Relaxed point defects in AlTaO4 (Cmmm)

Each is one defect in a periodic cell, named by the atoms that it adds and removes. Nearby atoms may have rearranged, and its site needn't be the most stable one. Unless it was free, the lattice is the bulk crystal's, which may come from another functional.

Ta in place of one O atom (Al13O51Ta14, charge +6, atomic moments summing to 0.7 μB), loosely relaxed in r2SCAN:
78
Lattice="-6.4966 6.3797 -2.9873 3.2483 3.1899 -8.9618 -3.2483 -9.5696 0" pbc="T T T"
O -5.193 3.063 -11.831
O -3.323 -2.051 -10.533
Ta -3.404 -0.093 -10.471
O -3.329 1.848 -10.443
O -3.25 4.268 -10.428
Ta -3.158 6.083 -10.4
O -1.26 -3.181 -9.054
O -4.529 6.447 -9.061
Al -3.252 -3.228 -8.968
O -1.998 -0.054 -9.018
O 1.282 3.122 -8.951
O -5.206 3.174 -9.015
Al -0.289 -5.89 -8.91
O -4.654 -0.093 -8.887
Al -0.072 0.06 -8.868
Al -3.294 3.058 -8.887
O -1.367 3.16 -8.915
O -1.969 6.398 -8.936
O 1.868 0.131 -8.708
Al -6.525 0.235 -8.692
O -3.103 -4.439 -7.51
O -3.111 -2.011 -7.5
Ta -3.221 -0.079 -7.493
Ta -0.174 -3.113 -7.389
O -6.589 -1.228 -7.422
O -0.063 -1.206 -7.438
O -0.112 1.229 -7.412
O -3.302 1.918 -7.412
Ta -0.026 3.189 -7.442
Ta -6.247 3.304 -7.383
O -3.398 4.378 -7.445
Ta -3.396 6.373 -7.424
O -0.168 -5.158 -7.289
O -6.431 1.329 -7.28
O -5.012 -3.243 -6.319
Al -3.129 -3.231 -6.054
Al -6.484 -0.037 -5.957
O -4.616 -0.032 -5.999
Al -0.041 0.044 -5.965
Al -3.178 3.108 -5.995
O -1.311 3.2 -5.957
O -1.922 -6.403 -5.93
O -2.009 -0.073 -5.88
O -1.276 -3.117 -5.801
O -5.256 3.351 -5.673
O -4.324 6.236 -5.652
Ta -3.233 -6.359 -4.465
O -3.46 -4.367 -4.497
Ta -5.617 -3.048 -4.519
O -3.659 -2.035 -4.462
O 0.115 -1.128 -4.451
Ta -3.388 0.05 -4.509
O -0.059 1.255 -4.469
Ta -7.128 2.935 -4.455
O -6.41 -1.32 -4.431
O -6.593 1.139 -4.398
O -3.276 1.99 -4.42
O -3.039 4.401 -4.435
Ta -4.889 4.996 -4.193
O -1.387 -3.122 -3.188
Al -0.294 0.086 -3.068
O -5.4 3.337 -3.104
O -1.883 -6.369 -3.018
Al -3.214 -3.175 -2.955
O -2.086 -0.037 -3.014
O -4.45 -6.348 -2.887
Al -6.545 -0.18 -2.928
O -4.657 -0.025 -2.941
Al -2.995 3.035 -2.878
O -5.052 -3.303 -2.701
O -8.45 -3.546 -2.598
O -0.24 -1.26 -1.683
O -3.227 -8.35 -1.56
Ta -3.063 -6.348 -1.454
Ta -3.379 -0.069 -1.478
O -3.268 1.913 -1.46
O -2.767 -4.345 -1.43
O -3.186 -2.003 -1.442
